Relaxed structures from a DFT study of these cases:
- a top Hf atom (originally bonded to 4 O and 3 Cl) carrying 2 acac (the surface has 2 Cl fewer) on chlorinated monoclinic HfO2(-111), with 9.2 Cl per nm²
- a top Hf atom (originally bonded to 4 O and 3 Cl) carrying 3 acac (the surface has 3 Cl fewer) on chlorinated monoclinic HfO2(-111), with 9.2 Cl per nm²
- the reaction Hf(acac)2* + Cl* + Hacac(g) → Hf(acac)3* + HCl(g) at a top Hf atom (originally bonded to 4 O and 3 Cl) on chlorinated monoclinic HfO2(-111), with 9.2 Cl per nm²
- the reaction Hf(acac)3* + Cl* → Hf vacancy + HfCl(acac)3(g) at a top Hf atom (originally bonded to 4 O and 3 Cl) on chlorinated monoclinic HfO2(-111), with 9.2 Cl per nm²
- the reaction Hf* + 4 Cl* → Hf vacancy + HfCl4(g) at a top Hf atom (originally bonded to 4 O and 3 Cl) on chlorinated monoclinic HfO2(-111), with 9.2 Cl per nm²
- the reaction Hf* + 4 Cl* + 3 Hacac(g) → Hf vacancy + HfCl(acac)3(g) + 3 HCl(g) at a top Hf atom (originally bonded to 4 O and 3 Cl) on chlorinated monoclinic HfO2(-111), with 9.2 Cl per nm²

They can include metastable forms and reference structures, such as a clean host or a free molecule. Learned potentials proposed many of the starting structures, and made any amorphous part.

A slab (C15Cl21H21Hf36O66), relaxed in r2SCAN+rVV10 with the first 42 atoms held:
159
Lattice="11.8704 0 0 -4.9449 11.0328 0 0 0 30" pbc="T T F"
Cl 4.511 2.11 6
Cl -1.092 5.788 6.001
Cl 5.171 9.465 6
Cl -0.351 2.509 6.469
Cl 5.913 6.187 6.468
Cl 0.31 9.863 6.469
Cl 7.944 3.608 6.684
Cl 2.34 7.286 6.684
Cl -3.265 10.963 6.684
Cl 7.888 0.628 6.99
Cl 2.283 4.305 6.99
Cl -3.322 7.982 6.99
O 10.39 0.469 8.192
Hf 9.594 2.335 8.177
O 4.785 4.146 8.191
Hf 3.989 6.012 8.177
O -0.821 7.824 8.192
Hf -1.616 9.69 8.177
Hf 3.752 2.41 8.281
Hf -1.853 6.087 8.281
Hf 4.413 9.765 8.281
O 4.139 0.48 8.472
O -1.466 4.158 8.473
O 4.799 7.835 8.473
Hf 6.124 0.074 8.667
Hf 0.519 3.752 8.666
Hf 6.784 7.429 8.666
O 1.78 2.051 8.759
O 8.045 5.729 8.76
O 2.44 9.406 8.759
Hf 0.452 0.42 8.874
Hf 6.717 4.098 8.874
Hf 1.112 7.775 8.874
O 5.896 2.092 9.122
O 0.29 5.77 9.121
O 6.556 9.447 9.121
O -0.585 2.196 9.509
O 5.681 5.873 9.509
O 0.076 9.551 9.509
O 8.383 2.891 9.671
O 2.777 6.569 9.671
O -2.828 10.246 9.671
O 3.767 2.925 10.354
O -1.88 6.594 10.428
O 4.452 10.289 10.385
O 6.619 0.194 10.728
O 0.994 3.854 10.728
O 7.292 7.547 10.766
O 0.236 0.27 10.996
O 6.497 3.99 10.966
O 0.881 7.652 10.997
Hf 5.468 2.005 11.226
Hf -0.202 5.713 11.283
Hf 6.114 9.371 11.28
O 4.847 7.766 11.387
O 4.205 0.405 11.482
O -1.418 4.084 11.512
Hf -0.272 2.289 11.609
Hf 5.98 5.979 11.571
Hf 8.504 3.491 11.723
Hf 2.918 7.202 11.705
Hf 0.392 9.654 11.654
Hf -2.674 10.806 11.695
O -1.549 9.034 11.839
Hf 8.39 0.108 11.934
O 9.673 1.701 11.862
Hf 2.786 3.769 11.903
O 4.064 5.371 11.859
Hf -2.788 7.415 12.063
O 1.784 1.812 12.286
O 2.457 9.222 12.258
O 7.219 1.975 12.447
O 7.943 5.513 12.415
O 1.585 5.577 12.448
O -3.952 9.26 12.593
O 4.499 2.853 12.791
O -1.103 6.533 12.939
O 5.165 10.181 12.886
O -0.146 2.752 13.619
O 3.049 7.259 13.743
O 0.485 10.063 13.655
O -2.298 10.974 13.82
O 8.853 3.558 13.859
O 8.024 0.095 14.01
O 2.519 3.73 14.023
Cl 5.819 6.81 13.96
O -3.193 7.328 14.26
Hf 1.539 1.687 14.406
Hf 2.245 9.045 14.442
Hf 1.919 5.718 14.496
O 0.257 0.12 14.567
O 6.452 3.865 14.598
Hf 7.829 5.37 14.602
Hf 7.619 2.001 14.695
Hf 4.54 3.164 14.731
Hf -3.429 9.384 14.709
Hf 5.108 10.671 14.835
O 5.666 1.434 14.905
O 0.917 7.489 14.949
O 0.112 5.068 15.003
Hf -1.278 3.495 15.088
Hf -1.075 6.908 15.091
O -1.471 8.926 15.063
Hf -0.644 10.901 15.163
O 9.698 1.583 15.269
O 3.3 1.74 15.457
O 3.847 9.3 15.522
O -2.292 5.213 15.558
Cl 3.786 5.187 16.164
Cl 6.552 9.008 16.275
Cl 0.462 2.562 16.666
Cl 1.076 10.009 16.711
Cl 6.977 5.9 16.917
Cl -2.57 10.573 16.956
Cl 7.637 2.48 17.087
O -0.911 6.921 17.152
H 1.683 7.251 17.268
H 1.416 5.502 17.434
H 3.471 8.928 17.713
C 1.293 6.474 17.923
H 3.324 3.114 18.195
C -0.17 6.664 18.169
H 1.879 6.447 18.839
C 3.59 9.197 18.764
H 3.413 10.265 18.881
O 5.26 7.563 18.994
O 5.135 4.991 19.216
O 8.926 6.326 19.165
C 4.955 8.791 19.195
C 3.425 3.361 19.256
H 2.845 8.64 19.338
C 4.832 3.795 19.538
H 2.734 4.177 19.463
C -0.621 6.5 19.47
Hf 6.817 6.272 19.575
C 5.823 9.729 19.748
H 3.151 2.478 19.831
C -1.943 6.372 19.935
H 5.487 10.751 19.853
H 8.824 2.037 19.951
O 7.577 4.335 20.014
O 7.595 8.22 20.007
H -2.88 10.405 20.013
C 5.733 2.882 20.089
C 7.129 9.402 20.101
H 0.151 6.398 20.219
H 5.389 1.882 20.314
C 7.079 3.185 20.256
H 0.727 0.406 20.579
C -3.793 10.438 20.612
C 8.051 2.146 20.716
H 7.578 1.183 20.898
C -2.147 6.251 21.416
H 8.543 2.489 21.63
H 9.173 5.335 21.634
H -3.519 10.193 21.641
H -2.773 7.079 21.754
Cl 6.166 6.322 21.874
H -1.209 6.26 21.965

A molecule (C15ClH21HfO6), relaxed in r2SCAN+rVV10:
44
C15ClH21HfO6
Hf 0.092 -0.526 -0.136
Cl -0.072 -2.144 -1.945
O 0.777 0.809 -1.675
C 0.241 1.357 -2.685
C 1.19 1.981 -3.663
C -1.138 1.404 -2.914
C -2.059 0.867 -2.017
C -3.529 0.971 -2.284
O -1.74 0.272 -0.938
H 1.86 2.659 -3.132
H 0.679 2.514 -4.461
H 1.81 1.192 -4.093
H -1.502 1.895 -3.805
H -4.019 1.432 -1.424
H -3.937 -0.038 -2.381
H -3.753 1.539 -3.184
O 0.612 -2.283 0.966
C 1.667 -2.982 1.073
C 1.475 -4.378 1.578
C 2.941 -2.505 0.756
C 3.14 -1.193 0.329
C 4.521 -0.66 0.107
O 2.193 -0.368 0.107
H 0.882 -4.354 2.493
H 2.417 -4.891 1.756
H 0.895 -4.931 0.836
H 3.797 -3.147 0.902
H 4.66 0.235 0.717
H 4.615 -0.35 -0.935
H 5.293 -1.39 0.343
O 0.204 1.28 1.007
C -0.663 1.901 1.704
C -0.322 3.319 2.049
C -1.857 1.331 2.15
C -2.162 -0.019 1.957
C -3.422 -0.603 2.516
O -1.41 -0.83 1.33
H -1.076 3.791 2.674
H -0.204 3.888 1.125
H 0.643 3.339 2.557
H -2.535 1.936 2.733
H -3.181 -1.495 3.096
H -4.048 -0.928 1.682
H -3.974 0.104 3.13

A molecule (C15ClH21HfO6), relaxed in r2SCAN+rVV10:
44
C15ClH21HfO6
Hf -1.04 0.281 0.56
Cl -3.128 0.847 1.685
O -2.096 1.172 -1.035
C -1.78 1.72 -2.14
C -2.91 1.929 -3.1
C -0.486 2.128 -2.461
C 0.581 1.995 -1.568
C 1.941 2.508 -1.935
O 0.483 1.467 -0.417
H -2.595 2.432 -4.011
H -3.693 2.508 -2.608
H -3.345 0.959 -3.349
H -0.311 2.601 -3.416
H 1.967 2.959 -2.924
H 2.655 1.683 -1.89
H 2.258 3.241 -1.19
O -0.323 1.58 2.062
C 0.794 1.771 2.641
C 0.902 3.038 3.43
C 1.863 0.876 2.578
C 1.782 -0.333 1.884
C 2.937 -1.288 1.89
O 0.76 -0.71 1.228
H 0.083 3.082 4.15
H 0.772 3.886 2.753
H 1.855 3.128 3.946
H 2.769 1.109 3.117
H 2.59 -2.268 2.221
H 3.754 -0.953 2.525
H 3.3 -1.41 0.867
O -0.563 -0.943 -1.158
C -0.426 -2.193 -1.338
C 0.189 -2.597 -2.644
C -0.82 -3.163 -0.413
C -1.445 -2.834 0.789
C -1.901 -3.902 1.733
O -1.682 -1.639 1.16
H -0.392 -2.165 -3.461
H 0.244 -3.677 -2.765
H 1.192 -2.171 -2.71
H -0.674 -4.205 -0.657
H -1.374 -3.782 2.682
H -1.727 -4.903 1.345
H -2.962 -3.763 1.943
